Relaxed structures from a DFT study of a free-standing (111) film of 5 cation layers cut from polar orthorhombic (Pca21) HfO2; polar axis c, with 4 HF taken up on each face per 45 Å² cell

They can include metastable forms, forms that only their symmetry keeps from distorting, and reference structures, such as a clean host or a free molecule. Many lattices were held, and may come from another functional. Learned potentials proposed many of the starting structures, and made any amorphous part.

A film (8 F, 8 H, 20 Hf and 40 O atoms), relaxed in r2SCAN+rVV10:
76
Lattice="7.1084 0 0 3.5377 6.319 0 0 0 31.7" pbc="T T F"
H 5.063 2.842 7.012
F 3.675 4.446 7.109
O 5.644 2.116 7.306
H 6.556 2.463 7.255
H 8.632 5.769 7.484
H 4.826 6.222 7.643
F 6.255 4.869 7.756
F 8.22 3.138 7.914
O 0.809 0.256 8.412
O 8.733 5.807 8.445
O 3.53 2.526 8.78
Hf 3.432 4.624 9.046
Hf 5.085 1.461 9.437
Hf 1.729 1.784 9.451
Hf 7.088 4.525 9.526
O 6.798 2.463 9.778
O 3.358 0.265 10.049
O 9.004 3.812 10.231
O 5.053 4.461 10.19
F 9.895 6.311 10.56
O 1.527 1.425 11.43
O 4.576 2.032 11.353
O 7.119 4.598 11.709
Hf 3.415 0.462 12.223
Hf 5.302 3.705 12.315
Hf 8.743 3.388 12.446
O 3.335 4.499 12.418
Hf 7.117 0.268 12.605
O 6.867 2.305 13.015
O 5.384 5.749 13.123
O 5.127 0.106 13.186
O 2.83 2.037 13.497
O 8.15 4.055 14.295
O 5.072 3.47 14.357
O 7.155 0.274 14.676
Hf 6.946 2.491 15.183
O 3.325 0.14 15.344
Hf 8.838 5.707 15.32
Hf 5.169 5.35 15.403
Hf 3.519 2.27 15.469
O 5.369 1.435 16.017
O 3.29 4.296 15.972
O 1.54 2.106 16.144
O 6.394 4.035 16.45
O 8.624 5.478 17.341
O 4.566 6.022 17.254
O 3.582 2.259 17.611
Hf 1.743 1.382 18.221
Hf 3.375 4.489 18.181
O 6.864 2.116 18.26
Hf 5.162 1.051 18.399
Hf 7.065 4.231 18.412
O 6.79 6.259 18.85
O 8.894 3.409 18.969
O 5.099 4.053 19.111
O 9.893 6.02 19.47
O 4.441 1.706 20.2
O 1.549 1.136 20.264
O 7.181 4.338 20.576
Hf 3.279 0.097 20.967
Hf 5.245 3.39 21.21
Hf 8.615 2.997 21.314
O 3.221 4.086 21.297
O 6.723 1.998 21.544
Hf 10.586 6.269 21.501
O 5.288 5.409 21.8
F 8.523 6.119 22.026
F 2.738 1.563 22.367
F 8.212 3.581 23.132
O 4.994 2.968 23.269
F 7.026 0.088 23.47
H 5.609 2.369 23.708
H 4.269 3.385 23.925
H 2.415 3.784 24.317
H 3.366 4.981 24.449
O 3.281 4.036 24.688

A film (8 F, 8 H, 20 Hf and 40 O atoms), relaxed in r2SCAN+rVV10:
76
Lattice="7.1084 0 0 3.5377 6.319 0 0 0 31.7" pbc="T T F"
H 5.09 2.802 6.983
F 3.688 4.419 7.081
H 6.582 2.425 7.233
O 5.67 2.077 7.28
H 8.655 5.734 7.457
H 4.83 6.198 7.607
F 6.269 4.827 7.733
F 8.24 3.1 7.885
O 0.826 0.226 8.386
O 8.751 5.772 8.418
O 3.553 2.494 8.752
Hf 3.454 4.592 9.02
Hf 5.106 1.427 9.41
Hf 1.751 1.752 9.424
Hf 7.108 4.492 9.501
O 6.818 2.43 9.753
O 3.378 0.232 10.022
O 9.025 3.778 10.202
O 5.073 4.431 10.166
F 9.915 6.277 10.533
O 4.596 2 11.326
O 1.547 1.392 11.404
O 7.14 4.565 11.683
Hf 3.435 0.429 12.198
Hf 5.322 3.672 12.289
Hf 8.764 3.355 12.418
O 3.355 4.466 12.391
Hf 7.138 0.235 12.578
O 6.888 2.273 12.988
O 5.404 5.717 13.096
O 5.148 0.074 13.159
O 2.851 2.005 13.47
O 5.092 3.439 14.33
O 8.173 4.022 14.268
O 7.175 0.24 14.649
Hf 6.968 2.458 15.154
O 3.346 0.107 15.315
Hf 8.859 5.674 15.292
Hf 3.538 2.238 15.441
Hf 5.189 5.319 15.378
O 5.39 1.405 15.988
O 3.31 4.262 15.95
O 1.56 2.071 16.115
O 6.418 4.003 16.421
O 4.59 5.989 17.229
O 8.643 5.453 17.313
O 3.603 2.22 17.586
Hf 1.76 1.353 18.196
O 6.883 2.082 18.231
Hf 3.399 4.455 18.162
Hf 5.184 1.017 18.36
Hf 7.084 4.196 18.381
O 6.807 6.225 18.83
O 8.909 3.381 18.916
O 5.124 4.011 19.082
O 9.921 5.992 19.44
O 1.564 1.132 20.242
O 4.491 1.662 20.176
O 7.202 4.278 20.557
Hf 3.301 0.063 20.931
Hf 5.268 3.345 21.186
O 3.242 4.04 21.212
Hf 8.644 2.968 21.317
Hf 3.486 6.225 21.469
O 6.742 1.954 21.635
O 5.303 5.379 21.722
F 8.537 6.068 21.992
F 2.781 1.514 22.339
F 8.336 3.55 23.149
O 4.923 3.121 23.264
F 3.493 6.105 23.445
H 4.341 3.744 23.717
H 5.624 2.667 23.935
H 6.766 1.194 24.398
H 7.408 2.598 24.381
O 6.634 2.111 24.717

A film (8 F, 8 H, 20 Hf and 40 O atoms), relaxed in r2SCAN+rVV10:
76
Lattice="7.1084 0 0 3.5377 6.319 0 0 0 31.7" pbc="T T F"
H 1.953 3.209 6.981
F 3.267 4.441 7.085
H 7.503 2.807 7.165
O 8.422 2.619 7.431
F 5.767 1.58 7.455
H 0.567 0.349 7.576
H 8.653 5.754 7.552
F 6.294 4.456 7.8
O 0.854 0.129 8.473
O 8.676 5.669 8.515
O 3.596 2.511 8.787
Hf 3.469 4.567 9.063
Hf 5.172 1.395 9.355
Hf 1.797 1.711 9.473
Hf 7.062 4.528 9.615
O 6.884 2.45 9.686
O 3.355 0.269 10.064
O 9.005 3.744 10.171
O 5.064 4.476 10.271
F 9.885 6.279 10.598
O 4.639 2.008 11.361
O 1.539 1.4 11.457
O 7.152 4.567 11.755
Hf 3.454 0.463 12.249
Hf 5.306 3.668 12.349
O 3.337 4.467 12.434
Hf 8.756 3.349 12.48
Hf 7.136 0.237 12.628
O 6.893 2.273 13.055
O 5.406 5.73 13.144
O 5.146 0.082 13.229
O 2.867 2.013 13.522
O 8.185 4.017 14.328
O 5.09 3.444 14.391
O 7.175 0.239 14.705
Hf 6.969 2.46 15.218
O 3.349 0.112 15.376
Hf 5.192 5.327 15.43
Hf 8.862 5.677 15.351
Hf 3.545 2.242 15.505
O 3.313 4.267 16.009
O 5.393 1.406 16.051
O 1.565 2.072 16.172
O 6.422 4.009 16.478
O 4.591 5.994 17.285
O 8.648 5.451 17.375
O 3.606 2.23 17.644
Hf 3.4 4.462 18.213
Hf 1.767 1.353 18.254
O 6.889 2.088 18.289
Hf 5.188 1.022 18.432
Hf 7.09 4.203 18.442
O 6.814 6.231 18.883
O 8.918 3.381 19
O 5.124 4.024 19.142
O 9.92 5.993 19.502
O 4.466 1.678 20.233
O 1.573 1.108 20.297
O 7.205 4.31 20.608
Hf 3.303 0.068 20.999
Hf 5.271 3.361 21.243
Hf 8.639 2.969 21.346
O 3.246 4.058 21.329
Hf 3.503 6.24 21.535
O 6.748 1.969 21.576
O 5.314 5.381 21.835
F 8.549 6.089 22.055
F 2.764 1.536 22.398
F 8.237 3.552 23.165
O 5.02 2.939 23.302
F 7.05 0.062 23.504
H 5.634 2.339 23.741
H 4.296 3.356 23.958
H 2.44 3.756 24.348
H 3.391 4.953 24.483
O 3.306 4.008 24.719

A film (8 F, 8 H, 20 Hf and 40 O atoms), relaxed in r2SCAN+rVV10:
76
Lattice="7.1084 0 0 3.5377 6.319 0 0 0 31.7" pbc="T T F"
H 8.833 3.314 6.979
H 7.445 2.512 7.2
F 3.322 4.468 7.22
O 8.394 2.578 7.436
F 5.729 1.677 7.548
H 8.633 5.813 7.52
H 3.853 2.609 7.752
F 6.251 4.548 7.842
F 0.913 0.212 8.487
O 8.648 5.704 8.478
O 3.66 2.542 8.703
Hf 3.477 4.77 9.199
Hf 5.304 1.327 9.506
Hf 1.804 1.749 9.509
Hf 7.095 4.571 9.618
O 6.945 2.495 9.703
O 3.344 0.313 10.059
O 9.068 3.733 10.148
O 5.111 4.489 10.289
O 9.958 6.289 10.554
O 4.599 2.063 11.339
O 1.571 1.451 11.472
O 7.196 4.593 11.747
Hf 3.45 0.477 12.267
Hf 5.337 3.693 12.368
Hf 7.11 0.235 12.549
Hf 8.771 3.364 12.509
O 3.352 4.452 12.462
O 6.886 2.282 13.035
O 5.402 5.74 13.106
O 5.144 0.11 13.232
O 2.871 2.015 13.543
O 8.18 4.023 14.336
O 5.101 3.456 14.397
O 7.177 0.242 14.694
Hf 6.97 2.451 15.212
O 3.352 0.112 15.369
Hf 5.187 5.341 15.434
Hf 8.876 5.689 15.351
Hf 3.548 2.246 15.518
O 3.313 4.269 16.011
O 5.395 1.41 16.056
O 1.565 2.073 16.176
O 6.418 4.006 16.481
O 4.591 5.996 17.29
O 8.65 5.458 17.374
O 3.605 2.231 17.651
Hf 3.398 4.464 18.218
Hf 1.765 1.356 18.261
O 6.888 2.089 18.297
Hf 5.187 1.024 18.439
Hf 7.085 4.205 18.438
O 6.813 6.232 18.887
O 8.915 3.385 18.999
O 5.121 4.025 19.146
O 9.92 5.994 19.507
O 4.464 1.678 20.238
O 1.572 1.11 20.301
O 7.202 4.31 20.611
Hf 3.301 0.069 21.003
Hf 5.27 3.363 21.246
O 3.244 4.06 21.332
Hf 8.637 2.972 21.35
Hf 3.501 6.242 21.541
O 6.747 1.97 21.581
O 5.311 5.383 21.84
F 8.547 6.089 22.06
F 2.761 1.538 22.401
F 8.233 3.555 23.169
O 5.019 2.941 23.305
F 7.047 0.065 23.511
H 5.633 2.341 23.744
H 4.294 3.359 23.96
H 2.439 3.759 24.351
H 3.389 4.956 24.485
O 3.305 4.01 24.721

A film (8 F, 8 H, 20 Hf and 40 O atoms), relaxed in r2SCAN+rVV10:
76
Lattice="7.1084 0 0 3.5377 6.319 0 0 0 31.8" pbc="T T F"
H 8.836 3.315 6.998
H 7.448 2.513 7.218
F 3.323 4.469 7.239
O 8.396 2.58 7.455
H 8.634 5.814 7.54
F 5.731 1.678 7.567
H 3.855 2.611 7.772
F 6.246 4.552 7.868
F 0.914 0.215 8.507
O 8.649 5.705 8.498
O 3.662 2.544 8.723
Hf 3.48 4.771 9.218
Hf 5.306 1.328 9.526
Hf 1.806 1.751 9.529
Hf 7.097 4.572 9.639
O 6.947 2.497 9.722
O 3.345 0.315 10.08
O 9.07 3.734 10.167
O 5.112 4.491 10.311
O 9.959 6.29 10.574
O 4.601 2.064 11.359
O 1.572 1.453 11.492
O 7.197 4.594 11.768
Hf 3.451 0.478 12.287
Hf 5.338 3.695 12.389
Hf 8.773 3.365 12.528
O 3.353 4.453 12.481
Hf 7.111 0.235 12.569
O 6.887 2.282 13.055
O 5.403 5.742 13.125
O 5.146 0.111 13.252
O 2.873 2.016 13.564
O 5.101 3.459 14.417
O 8.183 4.023 14.356
O 7.178 0.24 14.714
Hf 6.971 2.451 15.229
O 3.353 0.111 15.387
Hf 8.877 5.688 15.371
Hf 3.547 2.246 15.539
Hf 5.187 5.343 15.457
O 3.314 4.268 16.037
O 5.396 1.412 16.074
O 1.565 2.069 16.194
O 6.422 4.006 16.499
O 4.595 5.995 17.313
O 8.65 5.466 17.393
O 3.606 2.223 17.674
Hf 3.401 4.462 18.246
Hf 1.761 1.36 18.284
O 6.886 2.086 18.317
Hf 5.188 1.022 18.447
Hf 7.083 4.202 18.455
O 6.809 6.229 18.914
O 8.909 3.39 18.992
O 5.126 4.015 19.165
O 9.926 5.998 19.526
O 1.568 1.139 20.327
O 4.494 1.665 20.263
O 7.204 4.281 20.641
Hf 3.303 0.066 21.014
Hf 5.272 3.349 21.27
O 3.244 4.044 21.295
Hf 8.645 2.974 21.403
Hf 3.487 6.23 21.557
O 6.744 1.957 21.722
O 5.304 5.384 21.805
F 8.539 6.07 22.078
F 2.785 1.518 22.423
F 8.341 3.554 23.237
O 4.927 3.13 23.349
F 3.495 6.104 23.533
H 4.349 3.757 23.802
H 5.625 2.675 24.019
H 6.767 1.197 24.487
H 7.412 2.601 24.467
O 6.637 2.115 24.802

A film (8 F, 8 H, 20 Hf and 40 O atoms), relaxed in r2SCAN+rVV10:
76
Lattice="7.1084 0 0 3.5377 6.319 0 0 0 31.7" pbc="T T F"
H 3.1 3.526 6.976
H 4.6 4.064 7.004
O 3.662 4.317 7.129
H 0.591 0.405 7.484
F 5.334 1.574 7.495
H 8.546 5.776 7.506
F 1.74 2.561 7.591
F 6.19 4.586 7.814
O 0.706 0.241 8.427
O 8.681 5.563 8.438
F 3.729 2.653 9.028
Hf 3.46 4.776 9.33
Hf 1.763 1.742 9.447
Hf 5.305 1.268 9.463
O 6.891 2.511 9.605
Hf 7.086 4.558 9.595
O 3.351 0.333 9.964
O 9.004 3.723 10.184
O 5.121 4.561 10.332
O 9.913 6.274 10.592
O 4.656 2.029 11.352
O 1.548 1.424 11.451
O 7.191 4.6 11.731
Hf 3.458 0.479 12.241
Hf 5.342 3.683 12.376
O 3.357 4.439 12.439
Hf 8.766 3.345 12.49
Hf 7.118 0.232 12.575
O 6.898 2.279 13.044
O 5.412 5.737 13.124
O 5.135 0.101 13.242
O 2.879 2.005 13.526
O 8.185 4.016 14.327
O 5.1 3.449 14.398
O 7.174 0.235 14.698
Hf 6.972 2.451 15.218
Hf 8.868 5.68 15.349
O 3.349 0.111 15.386
Hf 5.189 5.337 15.433
Hf 3.549 2.239 15.513
O 3.314 4.263 16.01
O 5.396 1.406 16.056
O 1.568 2.068 16.173
O 6.422 4.005 16.479
O 4.59 5.993 17.289
O 8.651 5.451 17.376
O 3.607 2.228 17.648
Hf 3.399 4.459 18.215
Hf 1.768 1.351 18.258
O 6.89 2.085 18.292
Hf 5.189 1.019 18.435
Hf 7.088 4.201 18.44
O 6.814 6.228 18.885
O 8.917 3.379 19
O 5.123 4.021 19.144
O 9.92 5.99 19.506
O 4.466 1.674 20.235
O 1.573 1.106 20.298
O 7.204 4.306 20.609
Hf 3.303 0.064 21.001
Hf 5.271 3.358 21.244
Hf 8.638 2.967 21.348
O 3.245 4.055 21.331
Hf 3.502 6.237 21.538
O 6.748 1.965 21.58
O 5.313 5.378 21.836
F 8.548 6.086 22.058
F 2.763 1.532 22.399
F 8.236 3.548 23.168
O 5.019 2.937 23.303
F 7.048 0.054 23.508
H 5.634 2.339 23.742
H 4.294 3.353 23.96
H 2.439 3.749 24.353
H 3.388 4.947 24.487
O 3.304 4.002 24.724
